Relaxed structures: amorphous Hf2Tm2O7 on 4H-SiC

The learned potential PET-MAD made the insulator by melting and quenching. DFT then relaxed each cell, the stacks only partly.

A periodic stack with two interfaces, and hydrogen caps where the channel is cut (C120H24Hf16O68Si120Tm16), relaxed in r2SCAN:
364
Lattice="9.2284 5.328 0 -9.2284 5.328 0 0 0 44.2123" pbc="T T T"
Si -1.508 2.688 0.013
Si 1.521 8.011 0
Si -0.038 5.334 0.054
Si 9.193 5.339 0.061
Si -1.533 7.95 0.115
C 4.601 4.446 0.545
C 0.011 1.781 0.644
C -4.65 4.414 0.581
C -1.568 4.45 0.646
C 1.511 4.427 0.646
C 7.662 4.427 0.642
C -6.128 7.095 0.553
C -3.086 7.079 0.647
C 3.059 7.091 0.592
C 6.164 7.088 0.59
C 1.516 9.774 0.638
C 0.016 7.103 0.661
Si 0.005 1.78 2.518
Si -7.689 4.441 2.518
Si -4.623 4.434 2.489
Si -1.546 4.442 2.518
Si 1.533 4.436 2.517
Si 4.613 4.441 2.483
Si 7.681 4.441 2.525
Si -6.144 7.1 2.482
Si -3.083 7.095 2.518
Si 0.008 7.102 2.535
Si 3.072 7.101 2.497
Si 6.154 7.097 2.497
C -1.538 0.888 3.142
C 1.538 0.888 3.142
C -6.152 3.552 3.142
C -3.076 3.552 3.142
C 0 3.552 3.142
C 3.076 3.552 3.142
C 6.152 3.552 3.142
C -4.614 6.216 3.142
C -1.538 6.216 3.142
C 1.538 6.216 3.142
C 4.614 6.216 3.142
C 0 8.88 3.142
Si -1.538 0.888 5.036
Si 1.538 0.888 5.036
Si -6.152 3.552 5.036
Si -3.076 3.552 5.036
Si 0 3.552 5.036
Si 3.076 3.552 5.036
Si 6.152 3.552 5.036
Si -4.614 6.216 5.036
Si -1.538 6.216 5.036
Si 1.538 6.216 5.036
Si 4.614 6.216 5.036
Si 0 8.88 5.036
C -3.076 1.776 5.666
C 0 1.776 5.666
C 3.076 1.776 5.666
C -7.69 4.44 5.666
C -4.614 4.44 5.666
C -1.538 4.44 5.666
C 1.538 4.44 5.666
C 4.614 4.44 5.666
C 7.69 4.44 5.666
C -3.076 7.104 5.666
C 0 7.104 5.666
C 3.076 7.104 5.666
Si -3.076 1.776 7.554
Si 0 1.776 7.554
Si 3.076 1.776 7.554
Si -7.69 4.44 7.554
Si -4.614 4.44 7.554
Si -1.538 4.44 7.554
Si 1.538 4.44 7.554
Si 4.614 4.44 7.554
Si 7.69 4.44 7.554
Si -3.076 7.104 7.554
Si 0 7.104 7.554
Si 3.076 7.104 7.554
C 0 0 8.178
C -4.614 2.664 8.178
C -1.538 2.664 8.178
C 1.538 2.664 8.178
C 4.614 2.664 8.178
C -6.152 5.328 8.178
C -3.076 5.328 8.178
C 0 5.328 8.178
C 3.076 5.328 8.178
C 6.152 5.328 8.178
C -1.538 7.992 8.178
C 1.538 7.992 8.178
Si 0 0 10.071
Si -4.614 2.664 10.071
Si -1.538 2.664 10.071
Si 1.538 2.664 10.071
Si 4.614 2.664 10.071
Si -6.152 5.328 10.071
Si -3.076 5.328 10.071
Si 0 5.328 10.071
Si 3.076 5.328 10.071
Si 6.152 5.328 10.071
Si -1.538 7.992 10.071
Si 1.538 7.992 10.071
C -3.076 1.776 10.702
C 0 1.776 10.702
C 3.076 1.776 10.702
C -7.69 4.44 10.702
C -4.614 4.44 10.702
C -1.538 4.44 10.702
C 1.538 4.44 10.702
C 4.614 4.44 10.702
C 7.69 4.44 10.702
C -3.076 7.104 10.702
C 0 7.104 10.702
C 3.076 7.104 10.702
H -3.076 1.776 11.772
H 0 1.776 11.772
H 3.076 1.776 11.772
H -7.69 4.44 11.772
H -4.614 4.44 11.772
H -1.538 4.44 11.772
H 1.538 4.44 11.772
H 4.614 4.44 11.772
H 7.69 4.44 11.772
H -3.076 7.104 11.772
H 0 7.104 11.772
H 3.076 7.104 11.772
H -3.076 1.776 15.632
H 0 1.776 15.632
H 3.076 1.776 15.632
H -7.69 4.44 15.632
H -4.614 4.44 15.632
H -1.538 4.44 15.632
H 1.538 4.44 15.632
H 4.614 4.44 15.632
H 7.69 4.44 15.632
H -3.076 7.104 15.632
H 0 7.104 15.632
H 3.076 7.104 15.632
C -3.076 1.776 16.702
C 0 1.776 16.702
C 3.076 1.776 16.702
C -7.69 4.44 16.702
C -4.614 4.44 16.702
C -1.538 4.44 16.702
C 1.538 4.44 16.702
C 4.614 4.44 16.702
C 7.69 4.44 16.702
C -3.076 7.104 16.702
C 0 7.104 16.702
C 3.076 7.104 16.702
Si 0 0 17.333
Si -4.614 2.664 17.333
Si -1.538 2.664 17.333
Si 1.538 2.664 17.333
Si 4.614 2.664 17.333
Si -6.152 5.328 17.333
Si -3.076 5.328 17.333
Si 0 5.328 17.333
Si 3.076 5.328 17.333
Si 6.152 5.328 17.333
Si -1.538 7.992 17.333
Si 1.538 7.992 17.333
C 0 0 19.227
C -4.614 2.664 19.227
C -1.538 2.664 19.227
C 1.538 2.664 19.227
C 4.614 2.664 19.227
C -6.152 5.328 19.227
C -3.076 5.328 19.227
C 0 5.328 19.227
C 3.076 5.328 19.227
C 6.152 5.328 19.227
C -1.538 7.992 19.227
C 1.538 7.992 19.227
Si -3.076 1.776 19.85
Si 0 1.776 19.85
Si 3.076 1.776 19.85
Si -7.69 4.44 19.85
Si -4.614 4.44 19.85
Si -1.538 4.44 19.85
Si 1.538 4.44 19.85
Si 4.614 4.44 19.85
Si 7.69 4.44 19.85
Si -3.076 7.104 19.85
Si 0 7.104 19.85
Si 3.076 7.104 19.85
C -3.076 1.776 21.738
C 0 1.776 21.738
C 3.076 1.776 21.738
C -7.69 4.44 21.738
C -4.614 4.44 21.738
C -1.538 4.44 21.738
C 1.538 4.44 21.738
C 4.614 4.44 21.738
C 7.69 4.44 21.738
C -3.076 7.104 21.738
C 0 7.104 21.738
C 3.076 7.104 21.738
Si -1.538 0.888 22.369
Si 1.538 0.888 22.369
Si -6.152 3.552 22.369
Si -3.076 3.552 22.369
Si 0 3.552 22.369
Si 3.076 3.552 22.369
Si 6.152 3.552 22.369
Si -4.614 6.216 22.369
Si -1.538 6.216 22.369
Si 1.538 6.216 22.369
Si 4.614 6.216 22.369
Si 0 8.88 22.369
C -1.538 0.888 24.262
C 1.538 0.888 24.262
C -6.152 3.552 24.262
C -3.076 3.552 24.262
C 0 3.552 24.262
C 3.076 3.552 24.262
C 6.152 3.552 24.262
C -4.614 6.216 24.262
C -1.538 6.216 24.262
C 1.538 6.216 24.262
C 4.614 6.216 24.262
C 0 8.88 24.262
Si -3.071 1.775 24.896
Si 0.002 1.775 24.895
Si 3.077 1.78 24.884
Si -7.693 4.441 24.894
Si -4.605 4.438 24.881
Si 1.539 4.435 24.912
Si 4.609 4.442 24.888
Si -1.535 4.452 24.89
Si -3.075 7.105 24.889
Si 0 7.103 24.904
Si 3.083 7.102 24.898
Si -1.538 9.761 24.881
C -3.046 1.781 26.8
C 0.005 1.778 26.791
C 3.09 1.783 26.765
C -4.579 4.438 26.774
C 1.545 4.428 26.836
C -7.687 4.451 26.79
C -1.523 4.484 26.788
C 4.602 4.452 26.761
C -3.074 7.116 26.776
C 0.012 7.11 26.816
C 3.1 7.106 26.797
C -1.541 9.749 26.752
Si -6.115 5.332 27.335
Si 1.556 2.629 27.432
Si -4.585 2.669 27.394
Si -1.503 2.715 27.375
Si 4.618 2.691 27.394
Si 0.025 5.34 27.446
Si 3.09 5.327 27.448
Si 6.154 5.292 27.387
Si 9.186 5.315 27.403
Si -3.067 5.363 27.413
Si -1.545 7.999 27.412
Si 1.565 8 27.41
O 4.669 2.748 29.013
O -1.495 2.908 29.02
O 6.152 5.245 28.991
O -6.021 5.334 28.965
O 9.115 5.299 29.038
O 1.61 7.948 29.041
O 1.585 2.498 29.095
O -4.512 2.68 29.075
O 0.025 5.33 29.139
O -3.054 5.418 29.099
O 3.022 5.356 29.096
O -1.591 7.957 29.07
Tm -7.71 5.867 30.103
Tm 6.376 6.935 30.117
Hf -1.498 4.547 30.432
Hf -3.215 7.718 30.428
Tm 1.776 4.199 30.525
Tm 3.225 7.08 30.473
Tm 0.096 7.487 30.487
Tm -4.672 4.72 30.56
O -2.995 3.607 31.233
O -6.5 3.83 31.204
O -1.694 6.416 31.308
O -4.77 6.709 31.381
O -0.136 3.505 31.485
O 1.597 6.156 31.483
O 4.952 6.397 31.549
O -2.848 8.924 31.893
O 1.339 0.957 32.17
O 0.112 8.632 32.238
O 2.502 3.705 32.473
Hf 1.826 9.455 33.047
Tm 6.108 5.369 33.129
Hf -5.96 7.196 33.064
Hf 0.089 2.446 33.257
Tm -1.512 7.67 33.507
O -5.747 5.239 33.654
O -1.321 1.197 33.814
Tm 2.471 5.536 33.882
O 2.41 7.82 34.116
O 4.465 5.39 34.313
O -4.718 7.691 34.43
O 1.638 2.03 34.478
O -2.453 5.996 34.465
O -0.2 3.927 34.631
O -2.194 9.324 34.63
O 0.741 9.9 34.7
O 0.018 7.025 35.136
Tm -4.408 5.705 35.396
O 2.579 4.433 35.821
Hf 8.311 5.227 35.784
Hf 1.559 8.428 35.925
Tm 4.855 3.981 35.979
Hf -1.124 5.552 35.991
Hf 1.068 3.057 36.157
O -6.176 4.338 36.688
O -0.264 1.567 36.834
O 6.564 5.298 36.751
O -2.931 4.974 36.861
O -4.306 7.307 36.994
O 0.226 4.638 37.134
O 0.024 9.271 37.095
O -4.248 2.51 37.302
O 1.972 7.283 37.582
O -1.339 6.798 37.803
O 4.318 4.885 38.039
O 1.768 2.821 38.051
Tm 2.201 5.071 38.078
Hf 5.679 6.32 38.228
Hf -3.249 6.375 38.292
Hf -5.531 3.511 38.413
Tm 0.175 7.946 38.757
Hf 0.134 1.886 38.942
O -4.538 5.062 39.331
O -1.889 1.241 39.443
O 4.626 7.266 39.851
O 2.144 8.658 39.901
O -8.008 6.001 39.975
O -0.139 3.411 40.109
O 1.713 5.654 40.094
O -3.233 7.466 40.091
O -0.671 9.062 40.41
Tm -2.802 1.926 41.344
Tm -4.631 6.146 41.334
Tm 2.962 7.051 41.266
Hf 1.113 9.898 41.316
Hf -2.459 8.801 41.388
Hf 0.989 4.297 41.469
O 6.254 5.264 42.426
O -6.333 5.287 42.472
O 2.811 5.29 42.534
O 4.638 7.796 42.539
O -4.333 8.002 42.495
O -1.453 2.742 42.618
O 1.594 2.748 42.561
O -3.253 5.294 42.551
O -0.084 5.373 42.633
O 1.548 8.145 42.555
O 9.134 5.326 42.651
O -1.504 7.873 42.698
Si -4.569 7.993 44.15
Si 1.546 2.658 44.192
Si -6.198 5.305 44.16
Si -3.104 5.304 44.174
Si 3.014 5.305 44.172
Si 6.158 5.317 44.159
Si 4.611 7.958 44.183

A periodic stack with two interfaces, and hydrogen caps where the channel is cut (C120H24Hf16O68Si120Tm16), relaxed in r2SCAN:
364
Lattice="9.2284 5.328 0 -9.2284 5.328 0 0 0 43.6899" pbc="T T T"
Si -1.514 2.648 -0.004
Si -4.6 2.744 0.022
Si 1.537 2.667 0.041
Si -3.033 5.349 0.048
Si 0.033 5.327 -0.004
Si 3.093 5.395 0.084
Si -4.607 7.971 0.053
C 7.7 4.47 0.545
C -3.073 1.793 0.614
C 0.015 1.769 0.627
C 3.073 1.786 0.627
C -1.511 4.435 0.629
C 4.622 4.442 0.624
C -7.683 4.458 0.606
C -4.604 4.502 0.631
C 1.565 4.451 0.637
C -3.045 7.126 0.637
C -0.003 7.115 0.582
C 3.092 7.159 0.658
Si -3.075 1.776 2.508
Si 0.003 1.769 2.515
Si 3.074 1.774 2.517
Si -7.688 4.444 2.497
Si -1.534 4.438 2.514
Si 1.542 4.44 2.525
Si 4.617 4.439 2.52
Si 7.695 4.446 2.484
Si -4.616 4.452 2.514
Si -3.065 7.107 2.521
Si -0.005 7.106 2.492
Si 3.078 7.118 2.525
C -1.538 0.888 3.142
C 1.538 0.888 3.142
C -6.152 3.552 3.142
C -3.076 3.552 3.142
C 0 3.552 3.142
C 3.076 3.552 3.142
C 6.152 3.552 3.142
C -4.614 6.216 3.142
C -1.538 6.216 3.142
C 1.538 6.216 3.142
C 4.614 6.216 3.142
C 0 8.88 3.142
Si -1.538 0.888 5.036
Si 1.538 0.888 5.036
Si -6.152 3.552 5.036
Si -3.076 3.552 5.036
Si 0 3.552 5.036
Si 3.076 3.552 5.036
Si 6.152 3.552 5.036
Si -4.614 6.216 5.036
Si -1.538 6.216 5.036
Si 1.538 6.216 5.036
Si 4.614 6.216 5.036
Si 0 8.88 5.036
C -3.076 1.776 5.666
C 0 1.776 5.666
C 3.076 1.776 5.666
C -7.69 4.44 5.666
C -4.614 4.44 5.666
C -1.538 4.44 5.666
C 1.538 4.44 5.666
C 4.614 4.44 5.666
C 7.69 4.44 5.666
C -3.076 7.104 5.666
C 0 7.104 5.666
C 3.076 7.104 5.666
Si -3.076 1.776 7.554
Si 0 1.776 7.554
Si 3.076 1.776 7.554
Si -7.69 4.44 7.554
Si -4.614 4.44 7.554
Si -1.538 4.44 7.554
Si 1.538 4.44 7.554
Si 4.614 4.44 7.554
Si 7.69 4.44 7.554
Si -3.076 7.104 7.554
Si 0 7.104 7.554
Si 3.076 7.104 7.554
C 0 0 8.178
C -4.614 2.664 8.178
C -1.538 2.664 8.178
C 1.538 2.664 8.178
C 4.614 2.664 8.178
C -6.152 5.328 8.178
C -3.076 5.328 8.178
C 0 5.328 8.178
C 3.076 5.328 8.178
C 6.152 5.328 8.178
C -1.538 7.992 8.178
C 1.538 7.992 8.178
Si 0 0 10.071
Si -4.614 2.664 10.071
Si -1.538 2.664 10.071
Si 1.538 2.664 10.071
Si 4.614 2.664 10.071
Si -6.152 5.328 10.071
Si -3.076 5.328 10.071
Si 0 5.328 10.071
Si 3.076 5.328 10.071
Si 6.152 5.328 10.071
Si -1.538 7.992 10.071
Si 1.538 7.992 10.071
C -3.076 1.776 10.702
C 0 1.776 10.702
C 3.076 1.776 10.702
C -7.69 4.44 10.702
C -4.614 4.44 10.702
C -1.538 4.44 10.702
C 1.538 4.44 10.702
C 4.614 4.44 10.702
C 7.69 4.44 10.702
C -3.076 7.104 10.702
C 0 7.104 10.702
C 3.076 7.104 10.702
H -3.076 1.776 11.772
H 0 1.776 11.772
H 3.076 1.776 11.772
H -7.69 4.44 11.772
H -4.614 4.44 11.772
H -1.538 4.44 11.772
H 1.538 4.44 11.772
H 4.614 4.44 11.772
H 7.69 4.44 11.772
H -3.076 7.104 11.772
H 0 7.104 11.772
H 3.076 7.104 11.772
H -3.076 1.776 15.632
H 0 1.776 15.632
H 3.076 1.776 15.632
H -7.69 4.44 15.632
H -4.614 4.44 15.632
H -1.538 4.44 15.632
H 1.538 4.44 15.632
H 4.614 4.44 15.632
H 7.69 4.44 15.632
H -3.076 7.104 15.632
H 0 7.104 15.632
H 3.076 7.104 15.632
C -3.076 1.776 16.702
C 0 1.776 16.702
C 3.076 1.776 16.702
C -7.69 4.44 16.702
C -4.614 4.44 16.702
C -1.538 4.44 16.702
C 1.538 4.44 16.702
C 4.614 4.44 16.702
C 7.69 4.44 16.702
C -3.076 7.104 16.702
C 0 7.104 16.702
C 3.076 7.104 16.702
Si 0 0 17.333
Si -4.614 2.664 17.333
Si -1.538 2.664 17.333
Si 1.538 2.664 17.333
Si 4.614 2.664 17.333
Si -6.152 5.328 17.333
Si -3.076 5.328 17.333
Si 0 5.328 17.333
Si 3.076 5.328 17.333
Si 6.152 5.328 17.333
Si -1.538 7.992 17.333
Si 1.538 7.992 17.333
C 0 0 19.227
C -4.614 2.664 19.227
C -1.538 2.664 19.227
C 1.538 2.664 19.227
C 4.614 2.664 19.227
C -6.152 5.328 19.227
C -3.076 5.328 19.227
C 0 5.328 19.227
C 3.076 5.328 19.227
C 6.152 5.328 19.227
C -1.538 7.992 19.227
C 1.538 7.992 19.227
Si -3.076 1.776 19.85
Si 0 1.776 19.85
Si 3.076 1.776 19.85
Si -7.69 4.44 19.85
Si -4.614 4.44 19.85
Si -1.538 4.44 19.85
Si 1.538 4.44 19.85
Si 4.614 4.44 19.85
Si 7.69 4.44 19.85
Si -3.076 7.104 19.85
Si 0 7.104 19.85
Si 3.076 7.104 19.85
C -3.076 1.776 21.738
C 0 1.776 21.738
C 3.076 1.776 21.738
C -7.69 4.44 21.738
C -4.614 4.44 21.738
C -1.538 4.44 21.738
C 1.538 4.44 21.738
C 4.614 4.44 21.738
C 7.69 4.44 21.738
C -3.076 7.104 21.738
C 0 7.104 21.738
C 3.076 7.104 21.738
Si -1.538 0.888 22.369
Si 1.538 0.888 22.369
Si -6.152 3.552 22.369
Si -3.076 3.552 22.369
Si 0 3.552 22.369
Si 3.076 3.552 22.369
Si 6.152 3.552 22.369
Si -4.614 6.216 22.369
Si -1.538 6.216 22.369
Si 1.538 6.216 22.369
Si 4.614 6.216 22.369
Si 0 8.88 22.369
C -1.538 0.888 24.262
C 1.538 0.888 24.262
C -6.152 3.552 24.262
C -3.076 3.552 24.262
C 0 3.552 24.262
C 3.076 3.552 24.262
C 6.152 3.552 24.262
C -4.614 6.216 24.262
C -1.538 6.216 24.262
C 1.538 6.216 24.262
C 4.614 6.216 24.262
C 0 8.88 24.262
Si 0.003 1.762 24.876
Si -4.619 4.439 24.886
Si -1.547 4.434 24.924
Si 1.536 4.445 24.891
Si 4.613 4.435 24.892
Si -6.148 7.102 24.875
Si -3.081 7.102 24.899
Si 0 7.103 24.908
Si 3.076 7.108 24.899
Si 6.155 7.093 24.895
Si -1.542 9.76 24.897
Si 1.535 9.756 24.887
C 0.017 1.725 26.746
C -4.641 4.436 26.764
C 1.526 4.441 26.793
C 4.597 4.42 26.785
C -6.152 7.09 26.75
C -3.099 7.091 26.797
C -0.011 7.087 26.804
C 3.083 7.107 26.786
C 6.157 7.066 26.784
C -1.561 9.729 26.786
C 1.521 9.724 26.759
C -1.57 4.404 26.888
Si 1.541 2.64 27.326
Si -1.509 2.553 27.397
Si -4.597 2.673 27.404
Si 4.591 2.652 27.411
Si -6.205 5.301 27.351
Si -3.156 5.332 27.438
Si -0.008 5.326 27.437
Si 3.075 5.343 27.382
Si 6.143 5.285 27.412
Si -1.559 7.959 27.434
Si -0.01 10.581 27.403
Si 1.543 7.972 27.463
O -1.341 2.394 29.048
O 1.576 2.639 28.963
O -4.466 2.7 29.015
O -6.259 5.38 28.982
O 3.125 5.383 29.036
O -0.02 10.521 29.013
O 6.059 5.209 29.067
O -0.051 5.347 29.11
O -3.301 5.378 29.11
O -4.653 7.949 29.102
O -1.608 7.896 29.082
O 1.503 7.907 29.084
Tm -1.692 4.192 30.048
Tm 0.37 1.434 30.247
Tm 4.675 6.375 30.22
Hf -5.058 6.23 30.258
Tm 0.053 7.205 30.364
Tm 2.311 4.004 30.458
Tm -2.993 8.899 30.552
O 0.204 3.437 31.226
O 2.651 1.849 31.387
O 4.184 4.494 31.461
O -1.06 8.685 31.54
O -4.913 4.749 31.649
O -3.627 7.019 31.59
O -1.34 5.64 31.755
O 1.566 5.793 31.82
O -2.573 3.389 31.935
O 6.749 5.661 31.963
O 4.278 7.14 32.28
O 0.479 0.834 32.435
Hf -3.215 5.358 32.628
Hf 0.159 4.685 32.786
Hf -0.763 9.986 32.922
Hf -3.085 1.915 33.136
Tm -5.979 3.557 33.069
Tm 3.336 5.404 33.236
Hf 2.011 1.675 33.347
O 1.1 8.979 33.304
O 1.941 3.679 33.546
O -5.917 5.676 34.074
O -4.108 3.629 34.189
O -0.092 6.192 34.201
O -1.562 1.028 34.298
O -1.021 3.774 34.372
O -3.066 6.06 34.518
O 5.026 5.711 34.623
O -1.141 8.922 34.633
O 2.646 7.126 34.742
Hf 0.734 7.901 34.976
O 1.079 1.596 35.473
Tm 6.731 4.867 35.638
Hf -1.415 5.447 35.629
Hf -0.788 2.236 35.748
Hf -4.701 5.166 35.72
O 1.532 9.225 36.32
Tm 4.164 6.653 36.449
O -2.691 1.795 36.627
O -0.219 6.741 36.661
O -4.82 3.481 36.897
O -3.074 5.398 36.894
O -1.053 3.875 36.98
O 8.518 5.703 36.988
O -5.885 6.279 36.97
Hf -7.793 5.571 37.186
O 5.575 4.668 37.385
O 2.716 5.34 37.499
Hf -3.042 3.569 37.872
Hf 0.934 5.981 38.138
Tm 3.905 3.303 38.294
Hf 7.1 5.895 38.526
O 5.518 7.101 38.961
O -8.09 5.214 39.221
O 1.279 7.451 39.255
O -0.92 1.942 39.45
O 2.147 2.555 39.483
O 0.264 4.747 39.485
O -3.931 7.502 39.49
O -3.211 4.478 39.587
O 7.454 4.32 39.659
O 4.205 4.542 39.99
Hf 0.731 1.422 40.476
Tm 0.257 8.8 40.612
Hf 5.929 3.553 40.823
Tm -4.52 5.826 40.778
Tm -1.452 4.27 40.863
Tm 1.94 4.353 40.866
Tm 4.527 6.596 40.857
O -9.092 5.37 41.937
O -1.608 8.146 41.939
O 5.943 5.342 41.998
O -6.172 5.451 41.999
O -1.421 2.596 42.062
O 1.477 2.654 42.055
O -4.555 2.866 42.096
O 0.125 5.181 42.056
O -2.919 5.388 42.084
O 3.101 5.545 42.143
O -4.511 7.831 42.091
O 1.493 8.047 42.056
Si -9.191 5.346 43.625
Si -6.161 5.35 43.632
Si -1.532 8.014 43.625
Si 6.133 5.36 43.675
Si 1.551 8.012 43.662
